Relaxed structures from a DFT study of Mg on Ga's site at the As core of the 90° Shockley partial in GaAs (F-43m)

They can include metastable forms and reference structures, such as a clean host or a free molecule. Learned potentials proposed many of the starting structures, and made any amorphous part.

The defect in the dipole's cell (As288Ga287Mg, charge -1), relaxed in r2SCAN:
576
Lattice="19.6274 -19.6999 0.0151 21.968 19.6999 -0.0305 0 0 16.0337" pbc="T T T"
As 20.422 -16.826 0.01
Ga 22.714 -15.997 0.01
As 22.619 -13.539 0.006
Ga 17.987 -12.719 0.01
As 17.965 -10.255 0.007
As 10.98 -10.239 0.022
Ga 20.286 -9.437 0.005
As 20.327 -6.977 0.004
As 27.211 -6.985 -0.002
Ga 22.646 -6.152 0
Ga 29.517 -6.186 0.018
Ga 8.595 -6.109 0.017
As 36.24 -3.823 0.002
As 8.503 -3.653 0.017
As 22.774 -3.692 -0.003
As 29.593 -3.729 0.012
Ga 3.808 -2.862 0.015
Ga 18.196 -2.869 -0.002
As 18.539 -0.425 -0.002
Ga 1.102 0.415 0.023
As 35.398 2.797 -0.016
As 21.144 2.868 -0.007
Ga 16.642 3.747 -0.003
Ga 23.475 3.707 -0.01
Ga 37.714 3.69 -0.019
As 16.711 6.181 0.004
As 23.584 6.163 -0.004
As 30.584 6.157 0.046
Ga 19.005 6.985 -0.003
Ga 25.914 6.98 -0.001
Ga 32.932 6.971 0
As 12.133 9.406 -0.014
As 19.025 9.43 0.003
As 25.947 9.442 -0.002
Ga 14.429 10.203 0.024
Ga 21.321 10.263 -0.006
Ga 28.27 10.275 0.01
As 21.281 12.717 -0.008
As 28.244 12.737 -0.006
Ga 16.694 13.446 -0.001
Ga 23.582 13.545 -0.011
As 23.473 16 -0.02
Ga 18.85 16.794 -0.014
As 3.445 -0.412 0.078
Ga 7.907 0.399 0.056
Ga 30.576 3.682 0.062
As 14.405 12.638 0.066
Ga 31.91 -2.981 0.25
Ga 13.889 0.616 0.268
As 32.489 -0.624 0.856
Ga 11.644 0.608 1.3
As 34.779 -0.651 1.783
Ga 12.18 -6.045 1.942
As 12.243 -3.563 1.85
As 28.81 -0.469 1.942
Ga 24.338 0.425 1.921
As 10.968 2.929 1.893
Ga 8.701 7.009 1.943
As 16.963 -16.821 2.006
Ga 19.269 -15.989 2.013
As 19.163 -13.535 2.011
As 26.042 -13.507 1.987
Ga 14.46 -12.75 2.013
Ga 21.469 -12.717 2.008
As 14.463 -10.264 2.008
As 21.438 -10.261 2.006
As 28.305 -10.26 1.987
Ga 30.615 -9.51 2
Ga 9.816 -9.378 2.031
Ga 16.798 -9.435 2.013
Ga 23.741 -9.433 2.005
As 30.611 -7.084 2.007
As 16.842 -6.965 2.017
As 23.774 -6.981 2.003
As 9.829 -6.887 2.017
Ga 19.18 -6.153 2.01
Ga 26.08 -6.171 1.998
As 5.023 -3.663 2.027
As 19.311 -3.693 2.014
As 26.177 -3.715 1.993
Ga 35.124 -3.07 2.03
Ga 21.65 -2.859 1.997
Ga 28.483 -2.924 2.005
Ga 14.688 -2.808 1.977
As 21.98 -0.411 1.979
Ga 17.503 0.408 2.028
Ga 39.274 0.426 1.978
As 4.232 2.873 1.998
As 17.717 2.865 2.002
As 24.638 2.874 1.984
Ga 34.131 3.554 2.002
Ga 20.021 3.695 2
Ga 27.011 3.671 1.989
Ga 6.487 3.753 1.959
Ga 13.211 3.817 1.967
As 20.129 6.149 2.001
As 27.087 6.145 1.999
As 34.093 6.067 1.991
As 13.269 6.234 2
Ga 15.574 6.98 2.008
Ga 22.436 6.986 2
Ga 29.427 6.976 2.05
As 15.581 9.414 2.025
As 22.473 9.444 2.001
As 29.456 9.458 2.021
Ga 17.873 10.229 2.011
Ga 24.786 10.275 2.001
As 17.837 12.672 2.014
As 24.761 12.736 1.996
Ga 20.117 13.52 2
Ga 27.077 13.578 2.002
As 20.008 15.972 1.989
Ga 22.284 16.816 1.984
As 21.961 19.273 1.99
Ga 32.903 -6.321 2.124
Ga 7.345 -2.787 2.064
As 15.213 -0.399 2.057
Ga 4.646 0.425 2.065
As 31.684 2.775 2.121
As 7.03 -0.335 2.202
As 32.871 -3.902 2.255
Ga 31.056 0.376 2.509
As 11.757 -0.36 3.631
Ga 11.194 -2.747 3.912
As 38.087 -0.435 3.927
Ga 27.652 0.407 3.89
Ga 35.704 0.399 3.89
Ga 9.855 3.8 3.922
As 9.844 6.231 3.94
As 20.429 -16.824 4.016
Ga 22.722 -15.995 4.02
As 15.669 -13.546 4.013
As 22.614 -13.545 4.013
Ga 17.991 -12.721 4.013
Ga 24.906 -12.723 4.006
As 10.98 -10.259 4.025
As 17.969 -10.261 4.012
As 24.865 -10.276 4.006
Ga 27.161 -9.478 3.996
Ga 13.303 -9.387 4.003
Ga 20.288 -9.443 4.009
As 20.33 -6.985 4.008
As 27.162 -7.045 4.003
As 13.325 -6.896 3.982
Ga 29.473 -6.332 4.009
Ga 22.644 -6.155 4.004
Ga 15.682 -6.109 4.019
Ga 8.674 -5.993 4.028
As 29.463 -3.916 3.999
As 22.766 -3.699 3.999
As 15.781 -3.643 4.027
As 8.701 -3.487 4.031
Ga 3.783 -2.872 4.019
Ga 18.165 -2.851 4.014
Ga 25.082 -2.875 3.993
As 3.443 -0.418 4.019
As 25.35 -0.421 3.967
Ga 1.125 0.422 3.998
Ga 14.056 0.394 4.045
Ga 20.875 0.417 4.015
As 28.148 2.833 4.02
As 35.406 2.846 3.992
As 14.284 2.867 3.954
As 21.155 2.868 4
As 7.57 2.998 3.988
Ga 16.58 3.679 3.999
Ga 23.487 3.702 3.991
Ga 37.74 3.693 3.977
As 16.681 6.133 4.01
As 23.595 6.164 3.998
Ga 32.938 6.944 4.004
Ga 12.135 7.013 4.002
Ga 18.981 6.953 4.005
Ga 25.925 6.991 3.999
As 12.129 9.439 4.009
As 19.013 9.404 4.01
As 25.969 9.463 4
Ga 14.442 10.181 4.043
Ga 21.308 10.248 4.005
Ga 28.296 10.318 4.014
As 21.273 12.703 4.003
As 28.304 12.8 4.002
Ga 16.696 13.464 4.03
Ga 23.572 13.534 3.998
As 23.457 15.988 3.99
Ga 18.858 16.813 3.989
As 36.251 -3.791 4.052
As 18.526 -0.408 4.071
Ga 30.572 3.618 4.122
As 30.591 6.108 4.071
As 14.43 12.605 4.089
Ga 31.677 -3.049 4.245
Ga 8.07 0.61 4.287
As 31.139 -0.646 4.811
Ga 10.309 0.6 5.324
As 28.831 -0.624 5.766
As 34.779 -0.486 5.937
Ga 39.252 0.416 5.935
As 10.938 2.923 5.904
As 16.95 -16.828 6.017
Ga 19.262 -15.999 6.021
As 19.154 -13.542 6.021
As 26.041 -13.504 6.024
Ga 14.502 -12.704 6.018
Ga 21.463 -12.725 6.019
As 21.429 -10.269 6.017
As 28.308 -10.262 6
As 14.482 -10.235 6.005
Ga 30.61 -9.485 6.029
Ga 9.817 -9.39 6.029
Ga 16.814 -9.425 6.014
Ga 23.731 -9.446 6.009
As 30.605 -7.056 6.038
As 16.855 -6.965 6.008
As 23.756 -6.996 6.011
As 9.828 -6.897 6.028
Ga 19.189 -6.154 6.011
Ga 26.062 -6.205 6.009
Ga 12.176 -6.05 6.006
As 26.127 -3.76 6.009
As 4.999 -3.69 6.015
As 19.32 -3.699 6.006
As 12.231 -3.563 6.004
Ga 28.427 -3.031 5.988
Ga 35.081 -2.95 6.026
Ga 21.656 -2.866 6.005
Ga 7.307 -2.806 6.013
As 21.986 -0.42 6.011
Ga 24.302 0.438 5.988
As 4.227 2.879 6.013
As 17.695 2.861 6.009
As 24.619 2.884 6.003
Ga 13.23 3.71 5.968
Ga 20.013 3.681 6.001
Ga 26.976 3.701 5.996
Ga 34.233 3.683 6.037
Ga 6.493 3.756 6.017
As 20.124 6.139 6.007
As 13.256 6.158 5.99
As 27.075 6.165 6.01
As 34.149 6.15 6.01
Ga 15.556 6.949 6.019
Ga 8.707 7 5.962
Ga 22.433 6.974 6.002
Ga 29.42 6.981 6.047
As 15.577 9.389 6.043
As 22.469 9.432 6.006
As 29.453 9.46 6.021
Ga 17.872 10.209 6.016
Ga 24.782 10.26 6.003
As 17.846 12.653 6.019
As 24.752 12.719 5.999
Ga 20.12 13.525 6.006
Ga 27.064 13.559 5.996
As 20.011 15.982 5.997
Ga 22.29 16.826 5.994
As 21.978 19.286 5.97
Ga 32.903 -6.297 6.096
Ga 14.643 -2.781 6.054
As 6.751 -0.397 6.093
Ga 4.471 0.417 6.055
Ga 17.327 0.416 6.068
As 31.904 2.826 6.149
As 32.869 -3.864 6.178
As 14.933 -0.332 6.195
Ga 32.552 0.441 6.478
As 10.199 -0.385 7.634
Ga 10.816 -2.771 7.911
As 25.492 -0.42 7.931
Ga 27.879 0.42 7.888
Ga 35.922 0.38 7.9
Ga 9.87 3.769 7.924
As 20.423 -16.825 8.028
Ga 22.715 -15.996 8.027
As 15.672 -13.534 8.028
As 22.619 -13.539 8.023
Ga 17.994 -12.713 8.028
Ga 24.902 -12.68 8.016
As 10.979 -10.25 8.038
As 17.966 -10.251 8.024
As 24.878 -10.237 8.015
Ga 13.312 -9.415 8.014
Ga 20.287 -9.436 8.022
Ga 27.183 -9.438 8.004
As 20.325 -6.977 8.021
As 27.204 -6.991 8.015
As 13.355 -6.941 7.99
Ga 22.643 -6.154 8.017
Ga 29.51 -6.2 8.036
Ga 8.596 -6.108 8.032
Ga 15.705 -6.14 8.016
As 36.23 -3.801 8.013
As 8.504 -3.653 8.033
As 15.834 -3.684 8.01
As 22.765 -3.694 8.015
As 29.566 -3.743 8.031
Ga 3.811 -2.86 8.032
Ga 18.195 -2.87 8.015
Ga 25.085 -2.863 8.008
As 18.536 -0.426 8.014
As 38.225 -0.44 7.969
Ga 1.111 0.417 8.038
Ga 20.856 0.418 7.997
As 35.435 2.82 8.026
As 7.625 2.88 7.998
As 21.141 2.867 8.009
As 28.18 2.861 7.977
As 14.359 2.998 8.006
Ga 16.642 3.745 8.016
Ga 23.471 3.707 8.005
Ga 37.746 3.705 8.008
As 30.595 6.113 8.043
As 9.839 6.203 7.96
As 16.711 6.179 8.024
As 23.581 6.163 8.011
Ga 12.137 6.976 7.991
Ga 19.006 6.981 8.014
Ga 25.909 6.981 8.014
Ga 32.935 6.956 8.018
As 12.133 9.406 8.003
As 19.028 9.425 8.02
As 25.946 9.443 8.012
Ga 14.431 10.199 8.044
Ga 21.322 10.261 8.011
Ga 28.268 10.279 8.02
As 21.285 12.715 8.01
As 28.244 12.74 8.007
Ga 16.689 13.458 8.012
Ga 23.585 13.544 8.005
As 23.478 15.999 7.996
Ga 18.849 16.796 8.001
As 3.451 -0.411 8.095
Ga 7.909 0.4 8.073
Ga 30.587 3.622 8.103
As 14.406 12.636 8.089
Ga 31.88 -3.017 8.238
Ga 13.89 0.616 8.285
As 32.434 -0.627 8.749
Ga 11.645 0.608 9.317
As 34.724 -0.617 9.784
As 12.244 -3.563 9.867
As 28.774 -0.471 9.941
Ga 24.325 0.427 9.946
As 10.968 2.929 9.91
As 16.97 -16.819 10.033
Ga 19.274 -15.987 10.035
As 19.164 -13.534 10.029
As 26.042 -13.507 10.004
Ga 14.461 -12.749 10.035
Ga 21.47 -12.716 10.026
As 14.463 -10.263 10.026
As 21.438 -10.261 10.023
As 28.305 -10.26 10.004
Ga 30.616 -9.51 10.017
Ga 9.816 -9.377 10.043
Ga 16.798 -9.435 10.031
Ga 23.74 -9.434 10.022
As 30.608 -7.085 10.025
As 16.841 -6.965 10.035
As 23.771 -6.982 10.02
As 9.83 -6.887 10.031
Ga 19.179 -6.154 10.028
Ga 26.076 -6.174 10.017
Ga 12.18 -6.044 9.958
As 5.025 -3.663 10.044
As 19.31 -3.694 10.032
As 26.17 -3.718 10.011
Ga 35.105 -3.039 10.032
Ga 21.648 -2.86 10.017
Ga 28.474 -2.928 10.033
Ga 14.688 -2.808 9.994
As 21.972 -0.412 9.998
Ga 17.505 0.407 10.047
Ga 39.281 0.429 9.985
As 4.232 2.873 10.016
As 17.718 2.864 10.02
As 24.633 2.875 9.998
Ga 34.135 3.554 10.036
Ga 20.021 3.693 10.018
Ga 27.005 3.677 10.008
Ga 6.487 3.753 9.977
Ga 13.211 3.817 9.984
As 20.13 6.148 10.019
As 27.084 6.149 10.009
As 34.094 6.067 10.015
As 13.269 6.235 10.017
Ga 8.701 7.009 9.96
Ga 15.574 6.981 10.028
Ga 22.437 6.985 10.018
Ga 29.425 6.98 10.04
As 15.581 9.416 10.046
As 22.474 9.443 10.018
As 29.456 9.46 10.02
Ga 17.873 10.229 10.023
Ga 24.787 10.275 10.017
As 17.838 12.672 10.021
As 24.762 12.735 10.013
Ga 20.118 13.519 10.014
Ga 27.078 13.578 10.017
As 20.01 15.972 10.001
Ga 22.286 16.816 9.997
As 21.965 19.272 9.998
Ga 32.894 -6.304 10.136
Ga 7.346 -2.787 10.08
As 15.214 -0.399 10.075
Ga 4.648 0.426 10.083
As 7.032 -0.334 10.219
As 31.685 2.77 10.156
As 32.854 -3.878 10.263
Ga 31.017 0.373 10.473
As 11.757 -0.359 11.648
Ga 11.194 -2.747 11.928
As 38.097 -0.436 11.92
Ga 27.653 0.413 11.908
Ga 9.856 3.8 11.939
As 20.43 -16.825 12.036
Ga 22.723 -15.996 12.038
As 15.666 -13.548 12.033
As 22.613 -13.545 12.031
Ga 17.989 -12.723 12.031
Ga 24.905 -12.724 12.023
As 17.969 -10.262 12.029
As 24.863 -10.278 12.023
As 10.98 -10.248 12.04
Ga 27.159 -9.48 12.014
Ga 13.304 -9.381 12.021
Ga 20.288 -9.443 12.027
As 20.33 -6.985 12.026
As 27.159 -7.048 12.02
As 13.326 -6.892 11.999
Ga 29.468 -6.334 12.028
Ga 22.644 -6.154 12.023
Ga 15.683 -6.107 12.037
Ga 8.674 -5.993 12.043
As 29.47 -3.925 12.016
As 36.25 -3.797 12.04
As 22.769 -3.698 12.018
As 15.782 -3.641 12.045
As 8.701 -3.487 12.047
Ga 3.783 -2.873 12.036
Ga 25.085 -2.872 12.014
Ga 18.166 -2.85 12.033
As 3.442 -0.419 12.034
As 25.352 -0.418 11.983
Ga 1.124 0.42 12.013
Ga 20.877 0.418 12.038
Ga 35.712 0.383 11.954
As 28.145 2.845 12.028
As 35.389 2.836 12.031
As 14.285 2.868 11.972
As 21.156 2.869 12.018
As 7.571 2.999 12.006
Ga 16.58 3.679 12.017
Ga 23.488 3.702 12.009
Ga 37.723 3.687 12
As 16.682 6.133 12.028
As 9.844 6.232 11.957
As 23.597 6.165 12.015
Ga 12.135 7.015 12.019
Ga 18.982 6.955 12.022
Ga 25.928 6.993 12.015
Ga 32.933 6.959 12.022
As 12.128 9.441 12.026
As 19.013 9.406 12.024
As 25.97 9.463 12.016
Ga 21.309 10.248 12.022
Ga 28.299 10.315 12.024
As 21.273 12.703 12.018
As 28.305 12.798 12.015
Ga 16.694 13.464 12.031
Ga 23.572 13.534 12.014
As 23.456 15.988 12.005
Ga 18.853 16.811 11.997
As 18.528 -0.408 12.091
Ga 14.056 0.395 12.062
Ga 30.553 3.685 12.131
As 30.576 6.154 12.061
Ga 14.437 10.197 12.058
As 14.42 12.624 12.105
Ga 31.667 -3.007 12.253
Ga 8.069 0.61 12.305
As 31.197 -0.621 12.747
Ga 10.308 0.599 13.342
As 28.881 -0.623 13.742
As 34.799 -0.567 13.948
Ga 39.246 0.408 13.948
As 10.939 2.922 13.921
As 16.944 -16.834 14.034
Ga 19.255 -16.002 14.038
As 19.152 -13.545 14.038
As 26.041 -13.504 14.041
Ga 14.499 -12.696 14.035
Ga 21.461 -12.726 14.037
As 21.429 -10.269 14.034
As 28.309 -10.26 14.018
As 14.485 -10.227 14.022
Ga 30.611 -9.481 14.047
Ga 9.817 -9.383 14.046
Ga 16.815 -9.421 14.031
Ga 23.732 -9.444 14.026
As 16.858 -6.962 14.026
As 23.76 -6.994 14.028
As 9.829 -6.892 14.045
Ga 19.192 -6.152 14.029
Ga 26.066 -6.2 14.027
Ga 12.177 -6.047 14.024
As 26.143 -3.754 14.025
As 4.998 -3.693 14.032
As 19.323 -3.697 14.024
As 12.231 -3.56 14.021
Ga 28.445 -3.019 14
Ga 35.12 -2.972 14.035
Ga 21.66 -2.864 14.024
Ga 7.305 -2.807 14.03
As 21.997 -0.418 14.032
Ga 24.318 0.436 14.013
As 4.228 2.878 14.03
As 17.697 2.862 14.026
As 24.621 2.883 14.021
Ga 13.23 3.71 13.985
Ga 20.015 3.683 14.019
Ga 26.977 3.702 14.012
Ga 34.154 3.704 14.046
Ga 6.494 3.756 14.035
As 20.125 6.142 14.025
As 13.256 6.159 14.006
As 27.077 6.166 14.027
As 34.148 6.171 14.026
Ga 8.707 7.001 13.979
Ga 15.554 6.954 14.033
Ga 22.436 6.975 14.019
As 22.47 9.433 14.023
As 29.452 9.47 14.037
Ga 17.87 10.213 14.029
Ga 24.784 10.26 14.021
As 17.842 12.655 14.028
As 24.751 12.719 14.016
Ga 20.116 13.526 14.02
Ga 27.065 13.555 14.014
As 20.006 15.982 14.009
Ga 22.285 16.825 14.008
As 21.976 19.284 13.983
As 30.608 -7.053 14.055
Ga 32.896 -6.261 14.116
Ga 14.644 -2.78 14.072
As 6.748 -0.398 14.11
Ga 4.467 0.415 14.072
Ga 17.328 0.417 14.086
As 31.803 2.934 14.121
Ga 29.418 6.994 14.062
As 15.575 9.394 14.055
As 32.875 -3.832 14.194
As 14.934 -0.331 14.213
Mg 32.561 0.537 14.568
As 10.197 -0.386 15.652
Ga 10.816 -2.771 15.928
As 25.53 -0.417 15.95
Ga 35.923 0.343 15.882
Ga 27.941 0.417 15.885
Ga 9.87 3.769 15.941
As 15.665 -13.543 16.041
Ga 24.902 -12.679 16.032
As 24.88 -10.235 16.032
Ga 13.314 -9.409 16.031
Ga 27.185 -9.433 16.021
As 13.357 -6.937 16.007
Ga 15.706 -6.137 16.033
As 15.836 -3.682 16.027
Ga 25.096 -2.858 16.021
As 38.236 -0.443 15.993
Ga 20.86 0.419 16.014
As 7.626 2.879 16.015
As 28.186 2.867 15.993
As 14.359 2.998 16.022
As 9.839 6.203 15.977
Ga 12.137 6.977 16.008
